Relaxed structures: FeNi on amorphous Al2O3

The learned potential PET-MAD made the oxide and the electrode by melting and quenching. DFT then relaxed the atoms toward forces of 0.1 eV/Å.

A periodic stack of oxide and electrode (Al58Fe54Ni53O87), relaxed in r2SCAN:
252
Lattice="10.5 0 0 0 10.5 0 0 0 26.4755" pbc="T T T"
O 7.875 2.767 0.124
O 8.851 5.336 0.188
O 8.125 0.042 0.287
Al 4.861 4.713 0.577
O 5.224 2.894 0.734
Al 7.613 6.598 0.696
O 5.832 6.147 0.754
O 3.129 4.861 1
O 4.536 0.247 1.135
O 3.715 8.081 1.083
Al 2.058 7.16 1.182
O 0.594 5.947 1.318
Al 2.866 9.719 1.277
Al 0.733 1.669 1.398
Al 6.833 2.796 1.579
O 6.97 8.169 1.599
O 1.349 8.725 1.767
Al 8.509 0.273 1.949
O 1.548 3.097 1.893
Al 5.271 7.659 1.917
O 2.129 0.705 2.001
O 6.98 1.151 2.43
O 9.824 1.397 2.445
O 8.338 6.315 2.386
Al 2.064 4.71 2.53
O 9.218 9.316 2.527
O 6.611 4.137 2.614
Al 5.368 0.361 2.694
Al 10.029 5.909 2.762
O 2.511 6.433 2.802
Al 8.155 8.019 2.951
Al 2.745 2.104 3.102
O 5.226 9.179 3.142
O 5.135 6.623 3.43
Al 0.524 8.795 3.401
O 3.247 3.791 3.565
O 4.358 1.411 3.685
O 0.528 4.826 3.719
Al 6.407 5.351 3.852
O 9.947 7.347 3.883
Al 10.371 1.268 4.143
Al 3.338 7.056 4.24
O 2.127 8.479 4.296
O 1.529 1.794 4.351
O 7.425 8.042 4.58
O 10.464 10.06 4.564
Al 5.792 8.782 4.798
O 9.064 1.97 5.101
O 7.812 5.463 5.066
O 6.131 0.026 5.233
Al 3.841 4.263 5.156
O 5.498 4.711 5.257
Al 1.008 5.019 5.431
O 2.723 5.653 5.367
Al 8.845 6.93 5.396
Al 4.799 1.36 5.491
O 4.261 8.157 5.516
Al 7.547 1.103 5.674
Al 2.76 9.176 5.806
O 6.402 2.401 5.905
O 3.254 0.356 5.97
Al 2.065 1.845 6.092
O 3.67 2.752 6.08
O 10.368 6.09 6.248
O 0.954 3.453 6.252
Al 6.952 4.191 6.3
Al 10.224 9.886 6.33
O 9.341 8.267 6.534
O 0.509 1.03 6.615
Al 9.931 2.601 6.68
O 8.526 0.141 6.78
O 1.266 8.865 6.769
O 8.628 3.769 7.052
Al 0.271 7.456 7.41
Ni 8 8.932 7.824
Ni 4.545 6.444 8.075
Ni 4.238 2.347 8.167
Ni 7.011 6.198 8.247
Fe 9.36 5.237 8.498
Ni 5.202 0.036 8.551
Ni 0.505 0.773 8.581
Fe 8.546 0.957 8.641
Ni 6.014 8.243 8.666
Ni 5.729 4.341 8.762
Ni 7.936 3.28 8.878
Fe 3.42 4.435 8.91
Fe 2.357 6.675 8.93
Ni 1.894 2.602 9.147
Fe 3 0.518 9.29
Ni 1.51 9.077 9.378
Ni 1.036 4.716 9.62
Fe 3.956 8.64 9.609
Ni 9.664 9.399 9.57
Fe 6.091 1.964 9.764
Fe 0.061 6.992 9.844
Ni 7.188 10.154 9.822
Fe 10.035 2.537 9.858
Fe 8.152 7.546 9.88
Fe 5.109 6.447 10.313
Fe 7.422 5.229 10.356
Ni 3.775 2.533 10.587
Fe 0.971 0.78 10.776
Fe 4.787 0.153 10.97
Fe 9.543 4.518 11.027
Ni 6.145 8.596 11.01
Ni 3.187 5.075 11.08
Fe 2.457 7.413 11.071
Fe 9.05 0.521 11.154
Ni 7.78 2.681 11.227
Fe 5.534 3.996 11.304
Ni 0.405 8.698 11.54
Fe 2.628 9.79 11.524
Fe 1.368 3.261 11.618
Fe 1.003 5.747 11.892
Ni 8.373 8.916 11.955
Fe 9.345 6.713 12.096
Ni 6.855 0.347 12.16
Ni 7.017 6.889 12.246
Fe 4.376 8.146 12.273
Ni 2.748 1.384 12.487
Fe 5.262 1.96 12.593
Fe 9.865 2.224 12.563
Fe 7.534 4.695 12.802
Ni 5.044 5.702 12.802
Ni 0.528 0.163 12.991
Fe 3.529 3.732 12.951
Ni 2.87 6.352 13.263
Fe 9.903 4.391 13.441
Fe 2.058 8.539 13.482
Ni 6.413 8.851 13.513
Ni 4.339 10.248 13.49
Fe 7.657 2.395 13.617
Ni 9.996 8.639 13.701
Ni 8.66 0.22 13.783
Ni 1.724 4.575 14.061
Fe 1.183 2.305 14.242
Fe 0.556 6.612 14.158
Fe 5.707 3.728 14.319
Ni 8.7 6.534 14.351
Ni 3.701 2.002 14.566
Fe 6.353 6.454 14.634
Fe 4.264 7.694 14.632
Ni 2.228 0.059 14.667
Fe 6.285 0.54 14.675
Ni 4.132 5.188 15.12
Ni 8.019 4.426 15.216
Fe 8.247 8.734 15.229
Fe 10.455 0.178 15.378
Fe 9.431 2.406 15.41
Ni 0.999 8.507 15.605
Fe 10.46 4.699 15.739
Fe 5.903 8.956 15.924
Fe 4.086 0.148 16.012
Ni 6.861 2.453 15.958
Ni 2.124 6.335 16.032
Fe 2.299 3.909 16.159
Fe 8.12 0.426 16.407
Ni 10.051 6.867 16.406
Fe 1.934 1.635 16.556
Fe 4.49 2.655 16.621
Ni 7.607 6.832 16.598
Fe 3.2 8.486 16.601
Ni 6.23 4.681 16.71
Fe 5.156 6.816 16.843
Ni 9.736 9.081 17.16
Ni 1.533 10.038 17.247
Ni 5.905 0.697 17.33
Fe 0.284 3.197 17.48
Ni 8.846 4.958 17.467
Ni 3.968 4.885 17.6
Ni 8.384 2.679 17.651
Ni 7.366 9.097 17.746
Fe 10.086 0.874 17.849
Ni 1.276 7.769 17.914
Ni 4.94 9.096 18.083
Ni 3.504 0.667 18.212
Fe 1.522 5.281 18.296
Fe 5.875 2.918 18.436
Fe 2.748 3.037 18.423
Fe 3.515 7.032 18.477
Ni 7.584 0.768 18.887
O 9.222 6.016 19.029
Al 9.574 7.735 19.216
O 0.032 0.53 19.732
Al 1.269 9.811 19.924
O 0.845 8.024 20.001
O 2.998 10.374 20.034
Al 9.18 4.653 20.103
O 1.12 5.407 20.33
O 8.49 8.446 20.343
O 7.475 4.288 20.397
Al 3.772 1.443 20.474
O 10.132 3.166 20.545
Al 9.46 1.53 20.632
O 5.119 2.715 20.555
O 7.712 1.593 20.65
O 2.676 2.898 20.833
O 6.075 6.994 20.953
Al 1.198 3.814 21.061
Al 1.884 6.861 21.094
Al 6.729 2.959 21.317
O 3.362 7.971 21.269
Al 4.121 3.913 21.531
O 3.448 5.521 21.501
Al 7.243 8.307 21.507
O 9.098 5.55 21.675
Al 7.255 5.717 21.653
O 1.394 9.943 21.794
Al 4.586 6.813 21.895
Al 3.146 9.629 21.93
O 4.062 0.667 22.119
O 5.968 4.546 22.229
O 6.693 9.769 22.168
O 9.44 0.781 22.261
Al 7.685 0.557 22.715
O 0.796 4.193 22.741
O 1.087 7.049 22.79
O 6.603 1.996 22.878
Al 10.334 5.751 22.88
O 7.541 7.145 22.885
Al 0.398 0.189 22.992
O 4.193 3.251 23.201
Al 4.918 1.649 23.306
O 5.003 6.52 23.616
O 3.183 8.926 23.667
O 1.115 1.613 23.842
Al 5.212 4.708 23.941
Al 0.378 3.233 24.161
Al 1.582 8.124 24.244
O 8.069 0.198 24.436
O 9.693 5.492 24.446
Al 6.618 7.038 24.399
O 0.66 9.666 24.401
O 9.191 2.866 24.548
O 6.814 5.071 24.754
O 4.809 0.813 24.856
O 5.809 8.792 25.047
Al 4.235 9.563 24.952
Al 1.503 0.653 25.34
Al 8.322 4.283 25.337
O 4.213 4.468 25.387
O 1.04 4.183 25.542
O 7.854 7.631 25.649
Al 7.453 9.391 25.576
Al 8.746 1.427 25.672
O 1.403 7.095 25.722
O 2.718 2.091 26.013
Al 0.086 5.739 26.019
O 2.746 9.988 25.956
Al 2.653 3.87 26.07
O 0.078 1.212 26.305
Al 4.346 1.54 26.434

A periodic stack of oxide and electrode (Al58Fe54Ni53O87), relaxed in r2SCAN:
252
Lattice="10.5 0 0 0 10.5 0 0 0 25.9424" pbc="T T T"
O 9.985 10.052 0.034
O 7.48 8.292 0.076
Al 9.783 3.242 0.512
O 1.736 5.764 0.522
O 6.848 5.554 0.701
Al 0.125 6.233 0.774
O 4.175 1.538 1.077
O 1.058 3.091 1.173
O 3.956 4.423 1.235
O 8.988 1.81 1.341
O 6.623 0.095 1.398
O 6.393 3.061 1.423
O 2.416 9.492 1.387
Al 4.848 10.264 1.352
O 9.732 4.825 1.452
Al 9.846 0.261 1.676
Al 7.187 8.891 1.75
O 5.403 8.492 1.795
Al 7.302 1.631 1.852
Al 2.644 5.389 1.929
O 0.169 7.63 1.929
Al 4.686 2.968 1.991
Al 6.91 5.752 2.447
O 8.836 9.509 2.441
O 0.749 0.91 2.451
Al 1.726 8.264 2.454
O 2.958 7.038 2.589
O 7.67 7.352 2.667
Al 2.414 0.271 2.838
Al 1.19 2.732 2.903
Al 4.619 7.491 3.005
O 4.224 10.479 3.033
Al 9.487 4.597 3.216
Al 9.312 7.831 3.187
O 7.754 4.445 3.298
O 1.936 4.577 3.334
O 5.349 5.904 3.253
O 2.681 1.967 3.463
O 7.26 1.651 3.585
O 5.144 3.231 3.667
O 9.772 6.164 3.814
O 1.568 9.409 3.817
O 10.277 3.191 3.936
Al 6.916 3.275 4.363
O 4.612 8.426 4.482
Al 4.678 4.662 4.646
Al 4.936 10.151 4.622
O 9.788 8.306 4.887
O 9.544 0.527 5.052
Al 7.814 0.852 5.085
Al 2.188 5.057 5.086
Al 0.295 9.748 5.104
Al 2.867 2.022 5.247
O 3.649 6.059 5.202
O 6.481 10.32 5.414
O 3.274 3.696 5.494
O 6.175 4.456 5.511
Al 9.891 6.618 5.525
O 3.687 0.471 5.588
Al 10.042 2.266 5.584
O 8.137 2.612 5.627
O 1.23 1.68 5.709
O 0.909 5.85 5.896
Al 4.437 7.452 5.925
O 8.592 5.739 6.249
O 6.061 7.146 6.362
Al 6.884 5.652 6.563
O 1.191 9.645 6.599
Al 2.921 10.014 6.911
O 3.646 8.436 7.084
Fe 8.376 3.655 7.528
Ni 0.389 4.823 7.461
Fe 0.971 0.902 7.741
Ni 7.006 9.873 7.695
Ni 10.289 2.7 8.129
Ni 8.972 0.662 8.157
Ni 6.469 7.47 8.296
Ni 0.384 9.18 8.443
Ni 6.949 2.243 8.492
Ni 4.593 2.713 8.458
Ni 8.3 5.883 8.533
Ni 2.153 3.323 8.567
Ni 6.08 4.633 8.585
Ni 5.352 0.473 8.764
Ni 3.046 0.95 8.808
Ni 10.416 6.848 8.911
Fe 4.144 6.767 9.011
Fe 8.606 8.672 8.999
Fe 3.913 9.116 9.035
Fe 1.905 5.584 9.097
Fe 10.114 4.476 9.666
Ni 3.957 4.595 9.669
Fe 2.05 7.811 9.939
Fe 7.478 0.455 10.03
Ni 1.083 1.881 9.998
Fe 8.913 2.374 10.14
Fe 6.285 8.9 10.092
Fe 9.982 0.221 10.237
Fe 7.647 4.343 10.234
Ni 1.839 10.044 10.3
Fe 6.065 6.295 10.392
Ni 5.69 2.047 10.47
Ni 3.381 2.513 10.576
Fe 8.524 6.713 10.745
Ni 10.4 8.436 10.704
Fe 4.152 0.111 10.977
Fe 1.621 4 11.097
Fe 0.461 6.163 11.139
Ni 4.402 8.075 11.223
Fe 3.017 6.138 11.355
Ni 5.49 4.181 11.463
Fe 8.445 9.31 11.598
Fe 7.221 2.729 12.033
Fe 6.213 0.065 12.084
Ni 2.147 1.127 12.056
Fe 10.484 2.314 12.077
Fe 9.412 4.454 12.096
Fe 6.837 7.817 12.261
Fe 0.382 10.057 12.427
Ni 3.477 4.278 12.641
Ni 1.335 7.688 12.604
Fe 4.437 2.01 12.654
Fe 7.318 5.401 12.749
Ni 5.108 6.146 12.655
Ni 2.901 9.387 12.659
Fe 8.665 0.944 12.767
Ni 9.459 7.206 12.967
Fe 1.082 5.156 13.267
Fe 1.953 2.808 13.602
Fe 4.962 8.328 13.555
Ni 3.127 6.615 13.742
Ni 6.424 1.626 13.977
Ni 5.518 3.976 13.975
Ni 7.962 3.416 14.109
Fe 9.132 9.396 14.091
Ni 6.928 9.762 14.165
Fe 4.726 0.034 14.274
Fe 2.526 0.569 14.351
Ni 10.22 3.17 14.396
Fe 0.197 0.941 14.516
Fe 9.297 5.406 14.54
Fe 7.36 7.433 14.588
Fe 0.923 9.108 14.581
Fe 2.909 4.539 14.948
Ni 1.123 6.829 14.922
Fe 5.077 6.287 15.046
Fe 3.147 8.611 15.146
Fe 4.229 2.255 15.301
Fe 8.402 1.261 15.385
Ni 7.153 5.188 15.437
Fe 9.575 7.544 15.663
Ni 5.499 8.68 15.921
Ni 6.498 2.917 16.036
Ni 0.608 4.762 15.95
Ni 6.251 0.564 16.139
Fe 1.617 2.562 16.054
Ni 7.796 9.295 16.347
Fe 2.858 6.346 16.441
Fe 9.892 9.952 16.41
Ni 8.787 3.483 16.452
Ni 4.706 4.391 16.509
Fe 4.073 0.074 16.627
Fe 1.714 0.194 16.618
Ni 7.331 7.129 16.945
Ni 10.193 1.675 16.976
Fe 1.189 8.338 16.976
Ni 9.107 5.619 17.23
Fe 5.123 6.681 17.344
Ni 2.474 4.276 17.443
Ni 3.506 8.394 17.477
Ni 3.509 2.112 17.61
Fe 6.724 4.783 17.661
Ni 0.872 6.174 17.864
Ni 0.094 3.798 18.036
Fe 9.419 7.99 17.977
Ni 0.378 10.153 18.502
Ni 2.912 10.415 18.679
O 2.876 3.343 19.164
Al 8.526 4.184 19.396
O 3.418 8.607 19.425
Al 1.746 2.002 19.538
O 6.816 4.754 19.579
O 6.633 9.995 19.621
Al 2.293 4.988 19.71
O 8.214 2.421 19.818
O 0.285 3.061 19.913
O 5.945 7.578 19.942
O 9.162 7.961 19.899
Al 5.011 9.228 19.919
O 1.345 6.678 19.974
Al 7.503 8.485 20.06
O 0.443 0.604 20.222
Al 5.593 5.835 20.206
Al 7.049 1.125 20.294
O 3.854 5.617 20.318
Al 9.622 1.722 20.678
O 9.448 5.168 20.677
Al 10.199 6.788 20.686
Al 2.606 7.756 20.741
O 5.65 1.735 21.007
O 2.586 1.521 21.171
O 8.447 0.434 21.29
O 1.76 4.594 21.455
O 1.557 8.947 21.509
O 4.487 9.66 21.5
Al 1.514 0.195 21.575
Al 0.087 4.114 21.627
Al 4.176 1.962 21.832
O 7.504 8.415 21.86
O 6.026 5.742 21.986
O 10.023 2.545 22.195
Al 3.252 5.188 22.198
O 3.21 7.039 22.216
O 4.35 3.698 22.288
O 10.38 7.137 22.459
Al 6.486 7.283 22.71
Al 8.218 9.87 22.666
Al 5.959 4.177 22.879
O 7.352 3.087 22.966
O 0.72 0.031 23.131
Al 0.723 8.659 23.089
Al 5.015 9.9 23.113
O 9.825 4.719 23.28
O 4.242 1.025 23.391
O 6.688 10.411 23.381
O 5.196 8.142 23.577
Al 9.153 3.096 23.695
Al 9.334 6.321 23.704
O 9.367 9.008 23.715
Al 7.085 1.543 23.847
O 8.794 1.18 24.037
O 3.074 5.471 23.958
O 7.537 6.627 23.995
Al 3.57 7.231 24.006
O 2.153 8.463 24.377
Al 10.47 0.729 24.584
O 5.644 4.541 24.601
O 0.138 2.59 24.895
Al 4.385 1.551 25.147
O 6.087 2.073 25.127
O 3.313 3.051 25.055
O 8.434 3.633 25.339
Al 3.967 4.832 25.327
O 9.869 6.982 25.307
O 1.733 0.763 25.365
Al 9.093 8.612 25.398
O 4.579 6.687 25.504
Al 6.393 6.851 25.509
O 4.299 10.132 25.505
Al 1.783 2.504 25.632
Al 2.563 9.738 25.576
Al 6.754 3.841 25.809

A periodic stack of oxide and electrode (Al58Fe54Ni53O87), relaxed in r2SCAN:
252
Lattice="10.5 0 0 0 10.5 0 0 0 26.4227" pbc="T T T"
Al 2.975 6.2 0.193
O 9.13 4.686 0.313
Al 0.392 0.779 0.357
O 6.373 3.655 0.356
Al 5.921 1.978 0.486
O 6.378 6.146 0.518
O 4.149 1.635 0.614
O 3.632 4.47 0.607
O 1.779 10.14 0.812
Al 3.608 10.416 0.761
Al 2.971 2.906 0.935
O 1.197 6.27 0.891
Al 1.215 8.192 1.02
Al 7.523 4.938 1.147
Al 5.751 7.771 1.096
O 9.87 8.386 1.218
Al 10.226 5.521 1.428
O 4.106 7.012 1.468
O 5.023 9.631 1.507
O 10.211 1.48 1.814
O 6.365 1.511 2.106
O 8.753 6.31 2.143
O 8.226 10.024 2.506
Al 6.422 10.244 2.546
O 2.431 2.677 2.598
O 0.365 4.41 2.602
O 6.719 8.004 2.557
Al 8.59 8.22 2.613
Al 0.646 2.694 2.737
O 1.94 8.11 2.675
O 7.415 4.307 2.788
Al 3.334 6.929 3.069
Al 9.33 0.765 3.304
Al 6.657 2.804 3.338
O 2.783 5.339 3.553
Al 8.135 5.716 3.796
O 8.024 1.872 4.031
O 5.031 3.197 4.036
Al 3.185 3.559 4.031
Al 1.11 8.636 4.138
O 10.299 9.839 4.149
O 0.091 1.885 4.158
Al 0.922 5.286 4.24
O 5.986 9.868 4.168
O 8.618 7.613 4.269
Al 6.139 7.947 4.323
O 4.312 7.668 4.374
O 9.604 5.142 4.611
O 6.527 6.161 4.588
O 1.007 7.012 4.866
O 1.627 3.838 5.041
O 2.262 9.46 5.174
O 3.327 1.977 5.382
Al 0.709 2.493 5.678
Al 8.057 2.163 5.839
O 7.554 3.913 5.768
Al 3.537 8.364 5.819
Al 4.903 2.682 5.853
Al 6.166 10.205 5.906
Al 10.196 10.239 5.945
O 6.255 1.516 5.997
Al 8.428 7.816 6.028
O 6.815 8.528 5.997
Al 2.79 0.45 6.143
O 8.618 0.453 6.161
Al 6.459 5.274 6.167
Al 9.172 4.748 6.293
O 4.436 9.828 6.283
O 1.014 0.88 6.376
O 9.699 2.991 6.417
O 4.997 4.325 6.46
O 10.045 8.522 6.511
O 8.047 6.195 6.681
Al 0.884 7.126 6.783
O 2.656 7.336 6.905
O 0.118 5.556 6.985
Ni 5.994 1.491 8.06
Ni 3.934 10.46 8.103
Ni 8.264 0.624 8.162
Ni 5.654 3.89 8.303
Ni 10.014 2.821 8.372
Ni 7.425 7.13 8.414
Ni 1.448 0.772 8.605
Fe 9.819 9.117 8.641
Ni 2.225 8.924 8.661
Ni 3.649 2.103 8.831
Ni 5.378 6.137 8.836
Ni 2.979 6.669 8.797
Fe 10.423 5.196 8.879
Ni 7.727 2.853 9.161
Fe 7.3 9.324 9.208
Ni 4.672 8.418 9.337
Fe 1.532 2.982 9.601
Ni 3.769 4.367 9.6
Fe 7.899 5.11 9.647
Fe 0.628 7.339 9.617
Fe 9.813 1.034 9.815
Ni 5.461 0.127 9.857
Ni 5.571 2.479 10.23
Fe 8.832 7.53 10.268
Fe 3.124 0.156 10.358
Fe 1.817 5.293 10.387
Fe 0.823 9.643 10.427
Ni 7.576 1.017 10.701
Fe 9.733 3.379 10.689
Fe 6.464 7.223 10.747
Ni 5.808 4.759 10.755
Fe 4.234 6.571 10.916
Ni 2.473 7.905 10.891
Ni 3.316 2.537 11.191
Fe 10.091 5.683 11.338
Ni 9.147 9.783 11.308
Fe 1.028 1.258 11.476
Ni 6.779 9.42 11.479
Fe 7.446 3.221 11.628
Ni 4.483 9.148 11.618
Fe 5.406 0.982 12.049
Ni 3.51 4.74 12.029
Ni 0.257 7.945 12.032
Fe 7.8 5.649 12.097
Fe 1.198 3.566 12.152
Fe 9.297 1.555 12.51
Ni 2.175 9.554 12.474
Ni 1.668 6.098 12.627
Ni 5.251 3.224 12.676
Fe 8.49 7.873 12.699
Fe 2.992 1.141 13.009
Ni 5.474 5.61 12.987
Fe 9.394 3.967 13.169
Fe 3.637 7.666 13.24
Ni 6.082 7.87 13.164
Fe 0.012 9.974 13.326
Fe 7.77 10.029 13.421
Fe 7.146 1.79 13.7
Ni 10.074 6.305 13.727
Fe 3.049 3.383 13.83
Fe 5.157 9.971 13.82
Fe 0.666 1.84 14.079
Fe 7.129 4.138 14.072
Fe 1.446 7.939 14.27
Fe 0.927 4.298 14.481
Ni 3.121 5.741 14.461
Fe 7.648 6.489 14.471
Ni 4.767 1.694 14.596
Ni 2.716 10.097 14.748
Fe 9.112 0.572 15.03
Fe 9.537 8.279 15.048
Ni 4.921 4.046 15.081
Fe 5.332 6.331 15.165
Fe 9.017 2.885 15.323
Ni 6.978 8.557 15.325
Fe 4.528 8.493 15.532
Fe 6.766 0.323 15.68
Fe 2.433 1.958 15.673
Fe 9.299 5.265 15.656
Fe 0.591 9.998 15.853
Ni 1.096 6.267 16
Fe 6.548 2.647 16.137
Fe 2.828 4.305 16.314
Ni 7.018 4.962 16.288
Fe 4.413 0.227 16.402
Ni 2.201 8.463 16.511
Ni 3.505 6.581 16.73
Ni 0.118 1.575 16.755
Ni 0.526 3.947 16.751
Ni 8.309 7.314 16.899
Fe 8.783 9.687 17.098
Ni 2.292 0.314 17.343
Fe 4.253 2.536 17.278
Ni 5.879 7.058 17.273
Ni 8.272 1.46 17.368
Ni 4.931 4.812 17.418
Ni 8.79 3.752 17.575
Fe 0.155 8.171 17.609
Fe 6.446 9.264 17.656
Ni 5.997 1.032 17.9
Fe 9.971 5.813 17.916
Fe 4.029 8.846 17.884
Fe 1.824 2.603 18.17
Ni 1.87 5.435 18.159
Ni 6.631 3.32 18.395
Ni 7.575 5.623 18.422
Al 10.339 0.653 19.027
Ni 7.662 0.161 19.258
O 0.532 9.371 19.533
O 3.552 8.427 19.628
O 0.677 2.104 19.697
O 6.72 6.9 19.757
O 2.081 4.952 19.965
Al 5.045 7.567 20.097
O 5.945 3.228 20.183
Al 6.189 4.99 20.251
Al 0.66 6.022 20.325
Al 2.063 8.949 20.344
O 9.233 0.272 20.47
O 4.627 5.812 20.516
O 9.694 7.092 20.637
Al 9.653 8.988 20.808
Al 7.981 6.895 20.98
Al 3.389 4.618 21.123
O 1.711 7.362 21.072
O 6.943 0.695 21.209
Al 0.751 2.966 21.213
O 5.376 8.848 21.318
Al 5.949 2.186 21.609
O 2.451 3.084 21.61
O 0.148 4.669 21.607
O 8.043 8.532 21.623
O 2.473 10.132 21.632
O 7.248 5.449 21.721
Al 8.61 1.281 21.981
Al 6.852 9.674 22.202
O 4.606 1.098 22.309
O 10.401 1.726 22.262
O 4.741 3.667 22.285
O 0.009 9.349 22.301
Al 4.218 9.77 22.339
O 7.494 2.751 22.512
O 3.101 5.551 22.668
Al 2.346 7.086 22.662
Al 1.096 0.253 22.752
Al 3.483 2.34 22.826
Al 7.327 4.409 23.145
Al 0.022 5.262 23.246
O 3.319 8.397 23.318
O 8.217 0.198 23.374
O 0.77 6.852 23.495
O 5.737 9.609 23.575
O 2.087 1.451 23.653
Al 4.291 4.793 23.749
Al 10.457 8.441 23.809
O 8.876 4.92 23.872
O 6.02 4.691 24.328
O 3.435 3.341 24.407
O 1.155 9.678 24.383
O 0.675 4.168 24.527
Al 1.791 2.813 24.724
O 9.206 7.961 24.837
Al 2.715 9.01 24.848
Al 8.332 0.92 24.958
O 9.22 2.326 25.2
Al 9.513 3.959 25.212
O 4.066 5.957 25.184
Al 5.844 9.842 25.263
O 4.065 9.903 25.544
O 6.639 0.914 25.672
O 9.418 10.464 26.042
Al 5.338 4.975 26.054
O 2.338 7.862 26.069
Al 8.764 8.812 26.225
O 6.892 8.76 26.294
O 1.524 2.261 26.392
